Relaxed structures from a DFT study of cyclo[CH(O)CH2CH2CHCHCH2CH2CH] adsorbed on Rh(111)

They can include metastable forms and reference structures, such as a clean host or a free molecule. Learned potentials proposed many of the starting structures, and made any amorphous part.

A slab (C8H12ORh64), relaxed in rev-vdW-DF2 with the first 32 atoms held:
85
Lattice="10.7803 0 0 -5.3901 9.336 0 0 0 25" pbc="T T F"
Rh 0 1.556 6
Rh 2.695 1.556 6
Rh 5.39 1.556 6
Rh 8.085 1.556 6
Rh -1.347 3.89 6
Rh 1.347 3.89 6
Rh 4.043 3.89 6
Rh 6.738 3.89 6
Rh -2.695 6.224 6
Rh 0 6.224 6
Rh 2.695 6.224 6
Rh 5.39 6.224 6
Rh -4.043 8.558 6
Rh -1.348 8.558 6
Rh 1.348 8.558 6
Rh 4.043 8.558 6
Rh 1.347 0.778 8.2
Rh 4.043 0.778 8.2
Rh 6.738 0.778 8.2
Rh 9.433 0.778 8.2
Rh 0 3.112 8.2
Rh 2.695 3.112 8.2
Rh 5.39 3.112 8.2
Rh 8.085 3.112 8.2
Rh -1.347 5.446 8.2
Rh 1.347 5.446 8.2
Rh 4.043 5.446 8.2
Rh 6.738 5.446 8.2
Rh -2.695 7.78 8.2
Rh 0 7.78 8.2
Rh 2.695 7.78 8.2
Rh 5.39 7.78 8.2
Rh 5.391 0.013 10.361
Rh 8.059 0.009 10.415
Rh 10.771 0 10.359
Rh 1.346 2.325 10.36
Rh 4.054 2.331 10.372
Rh 6.744 2.323 10.402
Rh 9.409 2.318 10.38
Rh -0.011 4.672 10.367
Rh 2.692 4.667 10.358
Rh 5.393 4.659 10.363
Rh 8.078 4.661 10.358
Rh -1.351 7.008 10.362
Rh 1.345 7.017 10.364
Rh 4.032 7.012 10.361
Rh 6.734 7.003 10.357
Rh -2.673 9.327 10.392
Rh 0.008 1.553 12.515
Rh 2.662 1.577 12.524
Rh -1.344 3.897 12.51
Rh 1.34 3.889 12.525
Rh 4.017 3.919 12.52
Rh 6.715 3.922 12.526
Rh -2.713 6.228 12.523
Rh -0.002 6.177 12.519
Rh 2.696 6.216 12.524
Rh 5.38 6.244 12.524
Rh 4.04 8.548 12.519
Rh -4.043 8.555 12.527
Rh 5.364 1.6 12.607
Rh -1.349 8.563 12.575
Rh 1.318 8.572 12.569
Rh 8.085 1.565 12.82
O -0.022 8.349 14.19
H 3.912 1.499 14.643
H 6.793 4.06 14.646
C 5.023 1.423 14.673
C 8.109 2.414 14.835
H 8.965 3.114 14.791
H 9.62 0.959 14.874
C 8.524 1.062 14.913
H 2.676 8.312 14.936
C 5.315 0.014 15.221
C 6.903 3.173 15.335
H 4.796 3.418 15.395
C 5.502 2.58 15.541
C 2.54 9.189 15.598
H -0.962 9.07 15.83
C 1.124 9.182 16.161
H 7.215 3.669 16.277
H 3.215 8.983 16.453
H 5.387 2.289 16.603
H 0.993 8.204 16.654
H 6.423 0.598 16.961

A slab (C8H12ORh64), relaxed in rev-vdW-DF2 with the first 32 atoms held:
85
Lattice="10.7803 0 0 -5.3901 9.336 0 0 0 25" pbc="T T F"
Rh 0 1.556 6
Rh 2.695 1.556 6
Rh 5.39 1.556 6
Rh 8.085 1.556 6
Rh -1.347 3.89 6
Rh 1.347 3.89 6
Rh 4.043 3.89 6
Rh 6.738 3.89 6
Rh -2.695 6.224 6
Rh 0 6.224 6
Rh 2.695 6.224 6
Rh 5.39 6.224 6
Rh -4.043 8.558 6
Rh -1.348 8.558 6
Rh 1.348 8.558 6
Rh 4.043 8.558 6
Rh 1.347 0.778 8.2
Rh 4.043 0.778 8.2
Rh 6.738 0.778 8.2
Rh 9.433 0.778 8.2
Rh 0 3.112 8.2
Rh 2.695 3.112 8.2
Rh 5.39 3.112 8.2
Rh 8.085 3.112 8.2
Rh -1.347 5.446 8.2
Rh 1.347 5.446 8.2
Rh 4.043 5.446 8.2
Rh 6.738 5.446 8.2
Rh -2.695 7.78 8.2
Rh 0 7.78 8.2
Rh 2.695 7.78 8.2
Rh 5.39 7.78 8.2
Rh 10.761 0.008 10.384
Rh -1.328 2.323 10.389
Rh 1.339 2.331 10.388
Rh 4.035 2.333 10.362
Rh 6.75 2.323 10.36
Rh 0.005 4.672 10.357
Rh 2.687 4.682 10.374
Rh 5.381 4.679 10.359
Rh 8.083 4.669 10.356
Rh -1.347 7.008 10.358
Rh 1.35 7.007 10.378
Rh 4.023 7.005 10.376
Rh 6.727 7.011 10.359
Rh -2.704 9.332 10.384
Rh 0.013 9.325 10.383
Rh 2.69 9.32 10.379
Rh 2.718 1.57 12.53
Rh 5.38 1.567 12.524
Rh 8.052 1.579 12.509
Rh -1.364 3.922 12.524
Rh 1.349 3.914 12.522
Rh 4.04 3.886 12.523
Rh 6.728 3.893 12.518
Rh -2.693 6.226 12.516
Rh -0.032 6.227 12.508
Rh 5.398 6.181 12.516
Rh -1.34 8.563 12.531
Rh -0.017 1.609 12.62
Rh 4.089 8.54 12.596
Rh -4.025 8.576 12.551
Rh 2.69 6.24 12.662
Rh 1.386 8.565 12.663
H -4.613 8.623 14.363
H 8.299 1.404 14.459
C 5.018 8.483 14.459
O -0.034 1.532 14.605
H 5.469 6.377 14.586
C 2.38 6.769 14.722
C 1.674 8.071 14.735
H 0.586 7.902 14.845
H 1.663 5.941 14.874
C 10.074 0.447 15.21
C 4.938 7.157 15.207
C 8.592 0.841 15.389
C 3.586 6.57 15.621
C 2.087 9.182 15.704
H 3.735 5.488 15.765
H 6.579 0.465 15.865
H 5.588 7.222 16.105
H 10.51 0.343 16.235
H 8.577 1.633 16.158
H 3.322 6.969 16.62
H 2.298 8.71 16.685

A slab (C8H12ORh64), relaxed in rev-vdW-DF2 with the first 32 atoms held:
85
Lattice="10.7803 0 0 -5.3901 9.336 0 0 0 25" pbc="T T F"
Rh 0 1.556 6
Rh 2.695 1.556 6
Rh 5.39 1.556 6
Rh 8.085 1.556 6
Rh -1.347 3.89 6
Rh 1.347 3.89 6
Rh 4.043 3.89 6
Rh 6.738 3.89 6
Rh -2.695 6.224 6
Rh 0 6.224 6
Rh 2.695 6.224 6
Rh 5.39 6.224 6
Rh -4.043 8.558 6
Rh -1.348 8.558 6
Rh 1.348 8.558 6
Rh 4.043 8.558 6
Rh 1.347 0.778 8.2
Rh 4.043 0.778 8.2
Rh 6.738 0.778 8.2
Rh 9.433 0.778 8.2
Rh 0 3.112 8.2
Rh 2.695 3.112 8.2
Rh 5.39 3.112 8.2
Rh 8.085 3.112 8.2
Rh -1.347 5.446 8.2
Rh 1.347 5.446 8.2
Rh 4.043 5.446 8.2
Rh 6.738 5.446 8.2
Rh -2.695 7.78 8.2
Rh 0 7.78 8.2
Rh 2.695 7.78 8.2
Rh 5.39 7.78 8.2
Rh 1.345 2.334 10.361
Rh 4.042 2.343 10.367
Rh 6.739 2.337 10.377
Rh 9.424 2.327 10.361
Rh -0.004 4.671 10.356
Rh 2.697 4.706 10.4
Rh 5.384 4.694 10.381
Rh 8.073 4.671 10.356
Rh -1.355 7.008 10.355
Rh 1.349 7.01 10.351
Rh 4.046 7.008 10.389
Rh 6.728 7.012 10.373
Rh -5.382 9.33 10.37
Rh -2.706 9.335 10.375
Rh 0.008 9.332 10.391
Rh 2.701 9.323 10.374
Rh 0.02 1.59 12.519
Rh 2.693 1.57 12.53
Rh 5.369 1.566 12.533
Rh 8.046 1.57 12.54
Rh -1.358 3.891 12.518
Rh 1.344 3.893 12.524
Rh 4.028 3.902 12.534
Rh 6.725 3.897 12.528
Rh -2.682 6.209 12.502
Rh -0.049 6.197 12.507
Rh -1.375 8.566 12.525
Rh 2.663 6.253 12.608
Rh 5.383 6.257 12.623
Rh 1.284 8.532 12.571
Rh 4.064 8.618 12.581
Rh -4.054 8.56 12.669
O 1.952 7.449 14.239
H 8.249 0.791 14.36
C 3.604 9.261 14.498
H -0.308 1.454 14.701
H 6.472 5.833 14.727
C 5.733 6.659 14.693
C -4.343 7.955 14.732
H -3.257 7.794 14.863
H 4.036 5.414 15.072
C 2.759 8.176 15.179
C 10.128 0.563 15.289
C 4.556 6.248 15.578
C -4.798 9.073 15.653
H 1.428 0.448 15.755
H 2.02 8.7 15.826
C 3.509 7.229 16.115
H 9.717 1.015 16.217
H 5.008 5.779 16.476
H 2.737 6.619 16.615
H -4.932 8.628 16.658
H 3.943 7.86 16.907

A slab (C8H12ORh64), relaxed in rev-vdW-DF2 with the first 32 atoms held:
85
Lattice="10.7803 0 0 -5.3901 9.336 0 0 0 25" pbc="T T F"
Rh 0 1.556 6
Rh 2.695 1.556 6
Rh 5.39 1.556 6
Rh 8.085 1.556 6
Rh -1.347 3.89 6
Rh 1.347 3.89 6
Rh 4.043 3.89 6
Rh 6.738 3.89 6
Rh -2.695 6.224 6
Rh 0 6.224 6
Rh 2.695 6.224 6
Rh 5.39 6.224 6
Rh -4.043 8.558 6
Rh -1.348 8.558 6
Rh 1.348 8.558 6
Rh 4.043 8.558 6
Rh 1.347 0.778 8.2
Rh 4.043 0.778 8.2
Rh 6.738 0.778 8.2
Rh 9.433 0.778 8.2
Rh 0 3.112 8.2
Rh 2.695 3.112 8.2
Rh 5.39 3.112 8.2
Rh 8.085 3.112 8.2
Rh -1.347 5.446 8.2
Rh 1.347 5.446 8.2
Rh 4.043 5.446 8.2
Rh 6.738 5.446 8.2
Rh -2.695 7.78 8.2
Rh 0 7.78 8.2
Rh 2.695 7.78 8.2
Rh 5.39 7.78 8.2
Rh 2.693 0.003 10.355
Rh 1.335 2.347 10.361
Rh 4.049 2.337 10.364
Rh 6.752 2.316 10.394
Rh 9.409 2.323 10.387
Rh -0.001 4.675 10.358
Rh 2.691 4.693 10.38
Rh 5.384 4.668 10.354
Rh 8.08 4.667 10.356
Rh -1.339 7.003 10.363
Rh 1.359 7 10.399
Rh 4.018 7.002 10.383
Rh 6.721 7.003 10.36
Rh 0.013 9.324 10.375
Rh 2.683 9.335 10.382
Rh 5.375 9.334 10.361
Rh 0.018 1.568 12.522
Rh 2.678 1.561 12.523
Rh 5.341 1.571 12.529
Rh -1.36 3.903 12.517
Rh 1.339 3.878 12.512
Rh 4.04 3.89 12.515
Rh 6.722 3.916 12.525
Rh -2.721 6.227 12.522
Rh -0.042 6.241 12.53
Rh 5.388 6.22 12.522
Rh 4.054 8.544 12.511
Rh -4.042 8.564 12.519
Rh -1.393 8.569 12.516
Rh 8.074 1.576 12.605
Rh 1.313 8.572 12.619
Rh 2.68 6.238 12.819
H 4.279 8.843 14.394
H -0.231 6.175 14.51
H 5.817 0.474 14.641
O 8.101 1.499 14.577
H 1.766 4.652 14.743
C 1.155 8.963 14.672
C 1.882 5.753 14.77
H 3.944 5.373 14.979
C 3.216 6.194 14.964
C 7.805 0.288 15.237
C 0.612 6.408 15.239
C 3.701 8.795 15.365
C 0.542 7.895 15.591
H -0.534 8.12 15.695
C 3.678 7.347 15.85
H 9.764 0.035 16.025
H 0.257 5.829 16.117
H 4.718 7.11 16.125
H 7.535 0.585 16.283
H 0.969 8.032 16.603
H 3.103 7.295 16.794

A slab (C8H12ORh64), relaxed in rev-vdW-DF2 with the first 32 atoms held:
85
Lattice="10.7803 0 0 -5.3901 9.336 0 0 0 25" pbc="T T F"
Rh 0 1.556 6
Rh 2.695 1.556 6
Rh 5.39 1.556 6
Rh 8.085 1.556 6
Rh -1.347 3.89 6
Rh 1.347 3.89 6
Rh 4.043 3.89 6
Rh 6.738 3.89 6
Rh -2.695 6.224 6
Rh 0 6.224 6
Rh 2.695 6.224 6
Rh 5.39 6.224 6
Rh -4.043 8.558 6
Rh -1.348 8.558 6
Rh 1.348 8.558 6
Rh 4.043 8.558 6
Rh 1.347 0.778 8.2
Rh 4.043 0.778 8.2
Rh 6.738 0.778 8.2
Rh 9.433 0.778 8.2
Rh 0 3.112 8.2
Rh 2.695 3.112 8.2
Rh 5.39 3.112 8.2
Rh 8.085 3.112 8.2
Rh -1.347 5.446 8.2
Rh 1.347 5.446 8.2
Rh 4.043 5.446 8.2
Rh 6.738 5.446 8.2
Rh -2.695 7.78 8.2
Rh 0 7.78 8.2
Rh 2.695 7.78 8.2
Rh 5.39 7.78 8.2
Rh -0.003 0.009 10.37
Rh 2.693 -0.001 10.359
Rh -1.345 2.337 10.359
Rh 4.033 2.334 10.359
Rh 6.735 2.332 10.357
Rh 1.342 2.354 10.38
Rh -2.674 4.657 10.388
Rh 0.004 4.673 10.372
Rh 2.657 4.66 10.407
Rh 5.373 4.658 10.382
Rh -1.328 6.99 10.377
Rh 1.341 6.989 10.382
Rh 4.024 6.991 10.368
Rh 6.741 6.992 10.356
Rh -0.001 9.327 10.361
Rh 2.689 9.329 10.361
Rh 0 1.516 12.522
Rh 2.703 1.522 12.519
Rh 5.393 1.549 12.524
Rh 8.065 1.546 12.528
Rh -1.347 3.899 12.544
Rh 4.056 3.867 12.544
Rh 6.756 3.885 12.525
Rh -2.715 6.236 12.522
Rh 5.413 6.24 12.515
Rh -4.043 8.554 12.526
Rh -1.36 8.567 12.522
Rh 1.342 8.573 12.525
Rh 4.048 8.574 12.521
Rh -0.003 6.249 12.637
Rh 2.718 6.271 12.593
Rh 1.412 3.929 12.826
O -0.186 3.605 14.184
H 3.698 3.823 14.411
C 2.685 4.362 14.552
C 2.958 5.819 14.632
C -0.173 6.038 14.742
H 4.048 5.997 14.73
H -1.193 6.463 14.816
H 0.631 7.989 14.976
C -0.264 4.579 15.247
H 1.984 2.554 15.463
C 0.742 7.008 15.481
C 2.246 6.709 15.632
H 2.778 7.675 15.639
C 2.084 3.614 15.745
H -1.278 4.448 15.672
C 0.743 4.121 16.305
H 0.33 7.175 16.498
H 2.831 3.646 16.562
H 2.436 6.268 16.631
H 0.287 3.284 16.859
H 0.887 4.929 17.036
